Relaxed structures from a DFT study of interstitial H near the interface of HfO2/SiO2 on Si0.75Ge0.25(001) strained to Si

They can include metastable forms and reference structures, such as a clean host or a free molecule. Learned potentials proposed many of the starting structures, and made any amorphous part.

A periodic cell (Ge22H5Hf33O130Si100, net moment 1 μB), relaxed in r2SCAN:
290
Lattice="10.8885 0 0 0 10.8885 0 1.0626 -0.3853 38.1647" pbc="T T T"
O 2.714 2.807 0.027
O 8.326 8.14 0.137
Si 3.943 3.859 0.198
Si 9.479 9.288 0.2
Si 1.533 1.725 0.311
Si 2.006 7.068 0.297
Si 4.088 9.396 0.276
Si 7.221 6.98 0.41
Si 7.522 1.837 0.471
Si 9.166 3.596 0.484
H 6.044 4.302 0.686
Ge 2.854 0.089 1.523
Si 5.743 2.946 1.525
Si 0.263 8.171 1.501
Si 8.502 0.071 1.633
Ge 5.601 8.184 1.629
Si 3.059 5.504 1.656
Ge 0.054 2.749 1.78
Ge 8.338 5.409 1.752
Si 4.312 1.439 2.913
Ge 1.547 4.211 3.004
Si 9.835 6.82 2.967
Si 1.551 9.549 2.966
Ge 7.019 9.627 2.969
Si 4.353 6.805 3.106
Si 9.76 1.292 3.188
Si 6.984 4.108 3.189
Ge 8.413 8.181 4.349
Si 5.622 0.079 4.356
Ge 2.942 2.753 4.36
Si 0.212 5.525 4.441
Si 2.932 8.211 4.365
Si 0.276 -0.035 4.469
Si 8.374 2.712 4.471
Si 5.67 5.485 4.522
Si 1.599 1.381 5.806
Si 6.983 1.372 5.769
Si 4.273 4.118 5.788
Si 9.756 4.114 5.798
Si 1.585 6.866 5.757
Si 7.055 6.85 5.829
Si 9.757 9.532 5.777
Si 4.301 9.572 5.759
Ge 8.37 0.01 7.144
Si 2.977 0.054 7.165
Si 0.229 2.748 7.17
Ge 5.62 2.729 7.153
Ge 2.923 5.496 7.166
Si 8.418 5.488 7.178
Si 5.67 8.217 7.165
Ge 11.082 8.157 7.172
Si 9.748 1.385 8.531
Ge 7.008 4.133 8.546
Si 4.33 6.838 8.547
Ge 1.58 9.579 8.544
Si 4.301 1.381 8.591
Si 1.561 4.119 8.556
Si 9.736 6.811 8.605
Si 7.022 9.546 8.569
Si 5.701 0.04 9.938
Si 11.047 0.014 9.914
Si 2.96 2.804 9.909
Si 5.642 5.482 9.949
Ge 8.367 2.712 9.954
Si 11.107 5.458 9.954
Ge 2.972 8.188 9.959
Si 8.371 8.193 9.95
Si 1.562 1.407 11.139
Si 9.712 4.123 11.291
Si 1.571 6.817 11.332
Si 6.996 6.838 11.296
Si 4.383 9.572 11.293
Si 7.01 1.354 11.402
Si 4.32 4.125 11.364
Si 9.705 9.554 11.358
Ge 2.967 0.116 12.514
Ge 11.064 2.667 12.553
Si 2.983 5.541 12.709
Ge 8.343 5.482 12.701
Si 11.104 8.188 12.688
Si 8.343 -0.015 12.804
Si 5.669 2.74 12.77
Ge 5.689 8.198 12.755
Ge 1.57 4.079 13.894
Si 1.654 9.603 13.88
Si 4.295 1.338 14.085
Si 9.775 1.326 14.073
Si 9.751 6.855 14.087
Si 6.992 4.109 14.169
Si 4.243 6.917 14.192
Ge 7.04 9.531 14.357
Si 2.645 2.506 15.239
Si 10.925 5.217 15.244
Si 0.55 0.179 15.305
Si 8.717 2.973 15.33
Si 3.263 8.774 15.361
Si 5.06 10.423 15.411
Si 5.843 5.762 15.455
Si 8.257 7.838 15.633
O 1.574 1.378 15.75
O 9.824 4.105 15.811
O 7.067 6.755 15.896
H 0.806 5.827 16.349
O 3.069 3.305 16.587
O 8.176 2.195 16.664
O 11.188 10.243 16.709
H 5.3 -0.037 16.82
O 2.472 8.645 16.828
O 5.118 5.409 16.874
O 8.901 8.078 17.13
Si 1.273 9.36 17.683
Si 2.593 3.379 18.13
O 6.471 3.545 18.054
Si 7.857 2.713 18.165
O 1.067 3.972 18.238
O 10.032 5.906 18.165
Si 5.313 4.651 18.279
Si 9.787 7.495 18.368
O 11.219 8.248 18.387
O 9.224 3.463 18.659
O 2.683 1.901 18.753
O 3.825 4.221 18.799
Si 10.501 4.485 18.813
O 1.961 10.263 18.837
O 7.452 1.492 19.12
O 5.949 5.576 19.449
Si 2.062 0.753 19.686
O 9.001 7.733 19.796
O 0.558 1.269 20.046
O 6.659 10.065 20.14
Si 7.525 0.541 20.411
O 10.725 4.729 20.385
O 9.12 0.248 20.604
O 2.921 0.561 21.036
Si 6.381 5.181 20.963
Si 10.384 1.024 21.215
O 7.825 4.522 21.235
Si 9.189 7.983 21.391
Hf 5.991 8.792 21.468
O 5.277 4.148 21.59
O 6.377 6.652 21.671
O 7.063 1.208 21.801
O 3.243 5.746 21.82
O 10.358 8.947 21.752
Hf 9.71 4.455 21.989
O 4.141 8.219 22.041
O 10.024 2.408 22.059
O 9.315 6.572 22.242
O 7.848 8.564 22.216
O 2.844 3.13 22.322
Si 3.881 4.354 22.346
O 1.541 7.686 22.308
O 11.043 0.273 22.494
Si 3.005 7.173 22.527
O 5.385 10.266 22.733
Hf 3.139 1.022 22.946
O 11.285 4.804 23.304
Hf 0.687 9.223 23.285
O 2.579 9.943 23.448
Hf 7.572 6.625 23.493
Hf 6.57 0.839 23.69
O 4.894 1.946 23.74
O 1.583 1.803 23.893
O 3.832 4.588 24.005
O 6.461 4.996 23.976
Hf 10.427 1.528 24.115
O 8.851 4.852 24.108
O 8.4 1.969 24.162
O 3.337 7.194 24.203
O 5.871 7.603 24.201
Hf 1.838 3.817 24.331
Hf 4.431 9.181 24.283
O 11.454 7.815 24.818
Hf 10.421 6.02 24.891
O 8.722 7.441 24.945
O 10.626 10.589 24.889
O 6.212 10.135 25.047
Hf 5.029 5.91 25.14
O 3.707 0.324 25.215
Hf 7.494 3.594 25.168
O 10.989 3.061 25.414
O 1.371 5.467 25.625
O 6.572 1.658 25.701
Hf 4.532 2.185 25.877
O 2.708 2.998 26.056
O 5.578 3.998 26.085
Hf 2.148 7.303 26.168
O 3.706 8.759 26.186
O 6.69 6.257 26.478
O 3.751 6.009 26.666
O 8.593 9.754 26.678
O 9.779 5.98 26.765
Hf 6.809 -0.26 26.912
Hf 8.288 7.571 26.94
Hf 10.512 10.406 26.944
O 1.445 0.761 27.002
O 1.27 9.105 27.025
O 7.986 3.742 27.061
Hf 3.009 10.459 27.061
O 9.913 1.438 27.186
Hf 0.927 2.7 27.312
O 4.682 0.874 27.508
O 6.485 8.8 27.711
Hf 6.497 4.899 28.045
O 1.935 6.888 28.228
O 9.961 7.927 28.178
O 7.256 1.117 28.345
O 10.378 3.898 28.355
Hf 8.865 2.479 28.532
O 2.228 3.775 28.474
O 4.892 3.652 28.605
Hf 3.367 5.455 28.651
O 8.01 6.157 28.703
Hf 9.942 5.837 28.907
O 5.214 6.371 29.004
O 2.758 9.705 29.023
O 10.606 10.317 29.026
Hf 0.82 8.494 29.133
Hf 5.585 1.864 29.355
O 0.907 1.85 29.497
Hf 5.758 8.309 29.543
O 7.284 3.452 29.557
O 5.401 10.466 29.812
O 3.715 1.49 30.046
O 11.057 6.916 30.269
O 9.263 1.864 30.428
Hf 2.34 2.949 30.352
O 2.893 5.092 30.538
O 7.374 8.187 30.523
Hf 10.883 0.471 30.737
Hf 3.6 10.345 30.672
O 9.52 4.652 30.884
O 4.394 8.45 31.04
O 0.896 9.341 31.041
O 5.832 2.485 31.39
Hf 7.912 3.224 31.549
O 1.928 0.834 31.745
O 1.034 3.667 31.803
Si 10.557 4.486 32.103
Si 7.698 8.384 32.093
O 3.478 3.355 32.224
O 7.058 4.906 32.232
Hf 11.15 7.849 32.297
O 9.864 0.076 32.43
O 2.378 7.187 32.411
O 9.158 7.822 32.362
O 7.446 9.931 32.468
Hf 2.493 5.16 32.616
Si 4.808 2.573 32.661
O 7.785 1.684 32.779
O 11.217 5.791 32.776
O 3.189 9.81 32.844
O 6.484 7.57 32.905
O 4.237 1.087 33.026
Si 8.391 0.227 33.075
Si 2.722 0.446 33.134
O 4.71 5.92 33.097
Hf 4.04 7.927 33.109
O 9.728 3.57 33.198
Si 6.36 5.918 33.245
O 5.41 3.286 33.999
O 11.193 8.706 34.085
O 1.883 0.741 34.445
O 2.424 5.172 34.58
O 8.247 0.049 34.699
O 7.174 5.826 34.657
Si 9.949 3.418 34.861
O 3.404 7.588 34.969
O 11.472 2.854 35.193
O 8.748 2.502 35.4
O 9.627 4.9 35.404
O 9.253 7.459 35.387
O 3.447 2.487 35.463
Si 5.072 2.755 35.519
Si 10.751 8.126 35.518
Si 1.909 1.918 35.57
Si 8.482 6.051 35.609
Si 2.428 6.427 35.598
Si 7.781 1.224 35.706
O 6.164 1.534 35.664
O 11.811 6.961 35.883
O 5.388 3.756 36.769
O 10.809 9.205 36.764
O 1.788 1.22 37.029
O 2.845 5.862 37.07
O 7.881 5.985 37.114
O 8.123 0.773 37.21
H 5.803 9.571 37.228
H 10.753 3.667 37.346
O 4.034 7.91 37.976

A periodic cell (Ge22H5Hf33O130Si100, net moment 1 μB), relaxed in r2SCAN:
290
Lattice="10.8885 0 0 0 10.8885 0 1.0626 -0.3853 38.1647" pbc="T T T"
O 8.323 8.109 0.115
Si 9.486 9.25 0.218
Si 1.754 1.88 0.297
Si 2.011 7.032 0.338
Si 4.09 9.377 0.309
Si 7.21 6.96 0.4
Si 7.505 1.81 0.546
Si 9.162 3.565 0.518
Si 4.174 3.929 0.605
Ge 2.876 0.104 1.537
Si 0.258 8.135 1.533
Si 8.531 0.039 1.653
Ge 0.14 2.773 1.748
Ge 5.609 8.168 1.655
Si 5.733 2.718 1.82
Ge 8.312 5.384 1.757
Si 3.032 5.529 1.808
Si 4.309 1.331 3.047
Si 9.81 6.793 2.996
Si 1.545 9.558 2.971
Ge 7.035 9.606 3.001
Ge 1.524 4.217 3.103
Si 9.815 1.304 3.161
Si 6.971 4.111 3.231
Si 4.355 6.845 3.186
Si 5.631 -0.001 4.447
Ge 2.938 2.735 4.415
Si 2.925 8.243 4.41
Ge 8.413 8.161 4.386
Si 0.278 -0.033 4.488
Si 8.406 2.714 4.468
Si 0.171 5.519 4.509
Si 5.667 5.489 4.573
Si 7.006 1.366 5.777
Si 4.272 4.11 5.826
Si 1.577 6.871 5.782
Si 4.297 9.541 5.847
Si 9.76 9.528 5.797
Si 1.597 1.367 5.852
Si 9.743 4.096 5.857
Si 7.057 6.84 5.88
Si 2.976 0.049 7.218
Ge 8.376 0.005 7.169
Si 0.228 2.733 7.214
Ge 5.635 2.717 7.171
Ge 2.915 5.492 7.192
Si 8.411 5.474 7.229
Si 5.669 8.187 7.228
Ge 11.082 8.158 7.203
Si 4.311 1.381 8.621
Si 9.747 1.371 8.568
Si 1.561 4.113 8.587
Ge 7 4.12 8.586
Si 4.323 6.814 8.593
Si 9.737 6.807 8.634
Si 7.025 9.543 8.599
Ge 1.577 9.57 8.585
Si 2.966 2.801 9.937
Si 5.703 0.034 9.966
Si 11.045 0.003 9.953
Ge 8.364 2.7 9.986
Si 5.634 5.463 9.991
Si 11.106 5.453 9.983
Ge 2.969 8.176 9.994
Si 8.373 8.188 9.979
Si 1.566 1.401 11.163
Si 9.71 4.116 11.314
Si 6.994 6.832 11.319
Si 4.382 9.566 11.317
Si 7.008 1.344 11.433
Si 4.316 4.112 11.404
Si 1.568 6.807 11.364
Si 9.703 9.545 11.392
Ge 2.968 0.109 12.539
Ge 11.063 2.661 12.572
Si 2.979 5.532 12.739
Ge 8.341 5.476 12.722
Si 11.102 8.179 12.717
Si 8.34 -0.024 12.833
Si 5.667 2.728 12.801
Ge 5.688 8.193 12.777
Ge 1.564 4.071 13.918
Si 1.653 9.596 13.903
Si 4.293 1.327 14.114
Si 9.775 1.32 14.093
Si 9.747 6.846 14.111
Si 6.991 4.104 14.188
Si 4.241 6.912 14.211
Ge 7.034 9.524 14.382
Si 0.548 0.172 15.325
Si 2.64 2.496 15.258
Si 8.716 2.969 15.345
Si 10.923 5.21 15.267
Si 3.26 8.763 15.382
Si 5.054 10.412 15.44
Si 5.84 5.756 15.469
Si 8.248 7.831 15.649
O 1.571 1.369 15.778
O 9.822 4.098 15.836
O 7.061 6.746 15.921
H 0.807 5.821 16.37
O 3.067 3.305 16.599
O 8.167 2.189 16.674
O 11.18 10.23 16.724
H 5.294 -0.047 16.849
O 2.465 8.627 16.846
O 5.102 5.4 16.881
O 8.895 8.079 17.142
Si 1.266 9.345 17.696
Si 2.585 3.375 18.14
O 6.46 3.541 18.065
Si 7.846 2.708 18.172
O 1.057 3.962 18.245
O 10.017 5.897 18.168
Si 5.3 4.646 18.286
Si 9.777 7.487 18.376
O 11.212 8.234 18.403
O 9.213 3.455 18.672
O 2.679 1.894 18.755
O 3.815 4.217 18.815
Si 10.49 4.478 18.816
O 1.955 10.252 18.845
O 7.436 1.482 19.118
O 5.938 5.577 19.45
Si 2.054 0.746 19.684
O 8.986 7.724 19.8
O 11.439 1.266 20.044
O 6.654 10.053 20.135
Si 7.517 0.529 20.405
O 10.719 4.731 20.386
O 9.113 0.242 20.596
O 2.914 0.553 21.033
Si 6.373 5.178 20.961
Si 10.375 1.021 21.209
O 7.815 4.518 21.232
Si 9.177 7.98 21.392
Hf 5.98 8.783 21.463
O 5.268 4.143 21.583
O 6.369 6.649 21.669
O 10.346 8.945 21.749
O 7.056 1.198 21.793
O 3.232 5.741 21.812
Hf 9.699 4.452 21.985
O 4.127 8.213 22.032
O 10.015 2.405 22.053
O 9.305 6.569 22.242
O 7.836 8.561 22.217
O 2.831 3.126 22.311
Si 3.87 4.348 22.335
O 1.527 7.678 22.306
O 11.032 0.269 22.489
Si 2.992 7.168 22.52
O 5.372 10.26 22.724
Hf 3.125 1.015 22.939
O 11.276 4.809 23.295
Hf 0.675 9.219 23.281
O 2.566 9.936 23.439
Hf 7.564 6.625 23.491
Hf 6.56 0.83 23.678
O 4.882 1.94 23.721
O 1.572 1.801 23.885
O 3.823 4.581 23.995
O 6.45 4.994 23.962
Hf 10.417 1.522 24.109
O 8.391 1.96 24.15
O 8.843 4.85 24.103
O 3.327 7.189 24.196
O 5.859 7.601 24.192
Hf 1.826 3.817 24.315
Hf 4.417 9.177 24.274
O 11.447 7.815 24.818
Hf 10.414 6.019 24.884
O 8.719 7.441 24.937
O 10.623 10.584 24.882
O 6.203 10.127 25.035
Hf 7.482 3.589 25.148
Hf 5.018 5.907 25.128
O 3.694 0.318 25.202
O 10.979 3.067 25.398
O 1.365 5.465 25.617
O 6.557 1.654 25.683
Hf 4.519 2.185 25.844
O 2.696 2.997 26.041
O 5.569 3.995 26.069
Hf 2.139 7.301 26.165
O 3.698 8.759 26.182
O 6.685 6.261 26.461
O 3.746 6.01 26.659
O 8.591 9.752 26.661
O 9.776 5.983 26.76
Hf 6.807 -0.272 26.893
Hf 8.285 7.572 26.93
Hf 10.508 10.406 26.938
O 1.44 0.763 26.998
O 7.982 3.748 27.034
O 1.265 9.107 27.024
Hf 3 10.456 27.059
O 9.907 1.441 27.158
Hf 0.918 2.704 27.29
O 4.67 0.878 27.481
O 6.492 8.794 27.707
Hf 6.494 4.909 28.027
O 1.928 6.892 28.223
O 9.956 7.93 28.172
O 7.252 1.119 28.312
O 10.369 3.901 28.341
Hf 8.86 2.484 28.503
O 2.213 3.782 28.456
O 4.877 3.67 28.582
Hf 3.365 5.459 28.644
O 8.003 6.17 28.694
Hf 9.936 5.841 28.899
O 5.211 6.38 29.001
O 2.744 9.71 29.033
O 10.591 10.322 29.019
Hf 11.696 8.497 29.134
Hf 5.564 1.862 29.279
O 0.876 1.851 29.491
O 7.289 3.476 29.511
Hf 5.771 8.312 29.546
O 5.394 10.461 29.774
O 3.695 1.487 30.007
Hf 2.318 2.947 30.323
O 11.05 6.915 30.266
O 9.235 1.864 30.406
O 2.879 5.098 30.527
O 7.385 8.223 30.537
Hf 10.856 0.473 30.738
Hf 3.612 10.351 30.671
O 9.527 4.642 30.88
O 11.742 9.341 31.043
O 4.416 8.467 31.056
O 5.846 2.437 31.276
Hf 7.903 3.23 31.504
O 1.894 0.822 31.735
O 1.038 3.661 31.8
Si 10.562 4.481 32.101
Si 7.707 8.408 32.11
O 3.476 3.326 32.163
O 7.073 4.933 32.179
Hf 11.154 7.845 32.303
O 2.388 7.172 32.41
O 9.164 7.834 32.377
O 9.85 0.121 32.458
Si 4.803 2.504 32.519
O 7.451 9.947 32.511
Hf 2.503 5.144 32.608
O 7.77 1.72 32.763
O 11.226 5.787 32.769
O 4.232 1.018 32.887
O 6.498 7.578 32.916
O 3.131 9.778 32.854
Si 8.374 0.272 33.101
Si 2.697 0.426 33.113
O 4.728 5.914 33.091
Hf 4.036 7.922 33.119
O 9.749 3.575 33.211
Si 6.378 5.923 33.213
O 5.491 3.21 33.787
O 11.208 8.72 34.088
O 1.938 0.786 34.454
O 2.435 5.178 34.573
O 7.211 5.802 34.633
O 8.181 0.138 34.729
Si 10.002 3.45 34.865
O 3.43 7.573 34.985
O 11.527 2.897 35.193
Si 5.102 2.917 35.342
O 8.812 2.546 35.444
O 3.505 2.588 35.353
O 9.682 4.94 35.394
O 9.265 7.488 35.389
Si 1.992 1.997 35.546
Si 10.778 8.139 35.523
Si 8.523 6.07 35.59
Si 2.447 6.415 35.617
O 6.198 1.773 35.749
Si 7.783 1.323 35.755
O 11.827 6.962 35.872
O 5.271 4.263 36.222
H 6.093 4.767 36.19
O 10.832 9.196 36.786
O 1.982 1.358 37.031
O 2.827 5.854 37.099
O 7.87 5.965 37.082
H 5.8 9.531 37.247
O 8.081 0.83 37.254
H 10.667 3.624 37.346
O 4.039 7.881 38.025
O 4.072 2.514 38.157

A periodic cell (Ge22H5Hf33O130Si100, charge +1), relaxed in r2SCAN:
290
Lattice="10.8885 0 0 0 10.8885 0 1.0626 -0.3853 38.1647" pbc="T T T"
O 8.285 8.073 0.039
O 2.871 2.755 0.052
Si 9.451 9.235 0.197
Si 1.61 1.75 0.323
Si 4.056 3.855 0.257
Si 1.988 7.041 0.289
Si 4.056 9.387 0.276
Si 7.501 1.778 0.489
Si 9.15 3.54 0.482
Si 7.197 6.994 0.533
Ge 2.818 0.049 1.543
Si 0.228 8.118 1.493
Si 8.503 0.02 1.634
Si 5.681 2.752 1.623
Si 3.052 5.497 1.652
Ge 5.546 8.201 1.677
Ge 0.077 2.739 1.768
Ge 8.315 5.343 1.754
Si 4.285 1.359 2.947
Ge 1.551 4.193 3.014
Si 9.805 6.782 2.973
Si 1.506 9.508 2.966
Ge 7.027 9.607 3.001
Si 4.315 6.783 3.134
Si 9.766 1.27 3.168
Si 6.904 4.067 3.155
Si 5.601 0.03 4.389
Ge 2.928 2.719 4.37
Si 8.346 2.69 4.431
Si 0.194 5.491 4.446
Ge 8.4 8.141 4.369
Si 2.894 8.19 4.378
Si 5.644 5.457 4.529
Si 0.253 10.827 4.473
Si 1.581 1.351 5.811
Si 6.972 1.355 5.764
Si 4.25 4.09 5.798
Si 9.726 4.078 5.787
Si 1.555 6.842 5.766
Si 7.033 6.814 5.839
Si 4.273 9.533 5.778
Si 9.739 9.509 5.787
Ge 8.35 -0.01 7.147
Si 2.958 0.03 7.175
Si 0.203 2.718 7.167
Ge 5.607 2.705 7.155
Ge 2.897 5.469 7.17
Si 8.403 5.455 7.18
Ge 11.062 8.136 7.184
Si 5.647 8.182 7.174
Si 9.73 1.359 8.535
Si 4.286 1.358 8.594
Si 1.535 4.092 8.556
Ge 6.992 4.107 8.552
Si 4.308 6.807 8.554
Si 9.715 6.785 8.608
Si 7 9.523 8.57
Ge 1.563 9.555 8.553
Si 5.683 0.016 9.941
Si 11.029 -0.009 9.919
Si 2.941 2.781 9.908
Ge 8.352 2.688 9.959
Si 11.088 5.435 9.957
Si 5.624 5.457 9.953
Ge 2.956 8.163 9.965
Si 8.352 8.171 9.951
Si 1.546 1.385 11.14
Si 9.694 4.102 11.295
Si 1.554 6.794 11.334
Si 6.977 6.818 11.297
Si 4.366 9.551 11.296
Si 6.993 1.331 11.405
Si 4.302 4.101 11.365
Si 9.687 9.532 11.36
Ge 2.951 0.095 12.516
Ge 11.049 2.647 12.554
Si 2.969 5.522 12.71
Ge 8.326 5.463 12.703
Si 11.089 8.169 12.688
Si 8.328 -0.036 12.806
Si 5.653 2.719 12.77
Ge 5.674 8.18 12.758
Ge 1.555 4.061 13.892
Si 1.637 9.584 13.883
Si 4.28 1.318 14.085
Si 9.76 1.307 14.074
Si 9.736 6.838 14.086
Si 6.975 4.09 14.17
Si 4.227 6.899 14.193
Ge 7.026 9.512 14.359
Si 2.633 2.492 15.238
Si 10.913 5.201 15.241
Si 0.537 0.164 15.308
Si 8.704 2.957 15.329
Si 3.248 8.757 15.362
Si 5.045 10.405 15.411
Si 5.83 5.747 15.455
Si 8.245 7.822 15.634
O 1.561 1.364 15.747
O 9.811 4.09 15.804
O 7.056 6.737 15.889
H 0.796 5.812 16.343
O 3.063 3.298 16.579
O 8.168 2.182 16.665
O 11.177 10.231 16.711
H 5.285 -0.05 16.817
O 2.462 8.633 16.829
O 5.103 5.403 16.873
O 8.891 8.065 17.128
Si 1.264 9.348 17.686
O 6.472 3.549 18.045
Si 2.59 3.37 18.124
Si 7.853 2.709 18.163
O 1.064 3.963 18.233
O 10.024 5.896 18.157
Si 5.307 4.646 18.278
Si 9.778 7.484 18.366
O 11.21 8.236 18.388
O 2.682 1.889 18.738
O 9.222 3.454 18.657
O 3.822 4.209 18.798
Si 10.499 4.477 18.806
O 1.952 10.253 18.839
O 7.439 1.495 19.121
O 5.942 5.573 19.447
Si 2.059 0.748 19.678
O 8.996 7.723 19.796
O 0.559 1.273 20.042
O 6.661 10.066 20.138
Si 7.525 0.542 20.408
O 10.726 4.728 20.378
O 9.12 0.252 20.597
O 2.92 0.563 21.03
Si 6.381 5.183 20.959
Si 10.384 1.028 21.207
O 7.827 4.53 21.235
Si 9.192 7.984 21.387
Hf 5.994 8.793 21.464
O 5.281 4.148 21.591
O 6.374 6.654 21.668
O 10.36 8.951 21.744
O 7.068 1.209 21.8
O 3.248 5.751 21.821
Hf 9.712 4.459 21.98
O 10.025 2.411 22.055
O 4.144 8.226 22.053
O 9.322 6.576 22.246
O 7.849 8.563 22.213
O 2.845 3.136 22.32
Si 3.885 4.357 22.345
O 1.544 7.69 22.309
O 11.043 0.278 22.489
Si 3.007 7.177 22.529
O 5.39 10.27 22.73
Hf 3.139 1.028 22.935
O 11.286 4.81 23.301
Hf 0.689 9.23 23.277
O 2.58 9.952 23.448
Hf 7.573 6.627 23.486
Hf 6.572 0.843 23.684
O 4.895 1.95 23.736
O 1.586 1.81 23.891
O 3.836 4.589 24.006
O 6.462 4.999 23.98
Hf 10.43 1.537 24.104
O 8.853 4.857 24.109
O 8.402 1.977 24.162
O 3.337 7.196 24.206
O 5.872 7.605 24.201
Hf 1.84 3.824 24.323
Hf 4.434 9.184 24.276
O 11.455 7.827 24.817
Hf 10.424 6.03 24.88
O 8.721 7.447 24.941
O 10.631 10.601 24.888
O 6.213 10.14 25.046
Hf 5.03 5.916 25.138
O 3.71 0.333 25.218
Hf 7.499 3.6 25.164
O 10.992 3.069 25.412
O 1.371 5.476 25.621
O 6.573 1.665 25.7
Hf 4.534 2.197 25.866
O 2.709 3.01 26.056
O 5.583 4.007 26.096
Hf 2.147 7.313 26.16
O 3.707 8.767 26.183
O 6.69 6.272 26.483
O 3.751 6.019 26.667
O 8.598 9.765 26.676
O 9.782 5.993 26.761
Hf 6.816 -0.247 26.904
Hf 8.291 7.583 26.93
Hf 10.518 10.417 26.935
O 1.45 0.773 27.013
O 1.274 9.117 27.024
O 7.99 3.753 27.062
Hf 3.018 10.472 27.051
O 9.921 1.449 27.187
Hf 0.934 2.714 27.299
O 4.682 0.897 27.512
O 6.49 8.815 27.715
Hf 6.501 4.914 28.041
O 1.923 6.892 28.227
O 9.97 7.941 28.173
O 7.258 1.128 28.346
O 10.385 3.909 28.359
Hf 8.869 2.492 28.519
O 2.234 3.785 28.479
O 4.894 3.672 28.622
Hf 3.37 5.469 28.641
O 8.02 6.161 28.705
Hf 9.953 5.855 28.89
O 5.214 6.389 29.006
O 2.768 9.709 29.019
O 10.614 10.331 29.03
Hf 0.828 8.512 29.124
Hf 5.589 1.879 29.348
O 0.92 1.865 29.517
Hf 5.761 8.325 29.539
O 7.288 3.46 29.554
O 5.399 10.474 29.815
O 3.728 1.502 30.062
O 11.049 6.945 30.28
O 9.265 1.876 30.427
Hf 2.356 2.964 30.352
O 2.895 5.116 30.538
O 7.378 8.199 30.526
Hf 10.894 0.489 30.733
Hf 3.596 10.356 30.666
O 9.529 4.653 30.901
O 0.924 9.364 31.041
O 4.398 8.463 31.053
O 5.85 2.509 31.4
Hf 7.925 3.232 31.525
O 1.953 0.859 31.765
O 1.054 3.688 31.812
Si 10.573 4.498 32.111
Si 7.704 8.41 32.089
O 3.502 3.386 32.236
O 7.081 4.933 32.217
Hf 11.153 7.868 32.273
O 9.877 0.091 32.434
O 2.373 7.219 32.422
O 9.157 7.84 32.387
O 7.453 9.957 32.465
Hf 2.5 5.184 32.596
Si 4.837 2.614 32.675
O 7.808 1.716 32.795
O 11.217 5.813 32.783
O 6.497 7.593 32.917
O 3.223 9.849 32.869
Si 8.403 0.25 33.069
Si 2.762 0.491 33.146
O 4.274 1.137 33.074
O 4.712 5.945 33.08
Hf 4.035 7.962 33.105
O 9.766 3.584 33.228
Si 6.353 5.942 33.199
O 5.448 3.346 34.013
O 11.191 8.724 34.084
O 1.946 0.806 34.469
O 2.432 5.178 34.568
O 7.172 5.827 34.644
O 8.255 0.067 34.697
Si 9.994 3.413 34.871
O 3.415 7.592 34.978
O 11.518 2.896 35.228
O 8.796 2.51 35.439
O 9.639 4.905 35.429
O 9.253 7.477 35.417
O 3.503 2.583 35.518
Si 5.127 2.829 35.539
Si 8.526 6.064 35.487
Si 10.78 8.145 35.512
Si 1.975 1.979 35.59
Si 2.436 6.426 35.586
Si 7.807 1.236 35.711
O 6.2 1.598 35.691
O 11.814 6.961 35.877
O 5.501 3.841 36.808
O 10.804 9.197 36.776
O 1.866 1.272 37.044
H 6.971 5.399 37.024
O 2.839 5.842 37.058
O 7.776 5.959 37.068
O 8.123 0.747 37.21
H 5.796 9.548 37.236
H 10.697 3.62 37.335
O 4.026 7.88 37.973
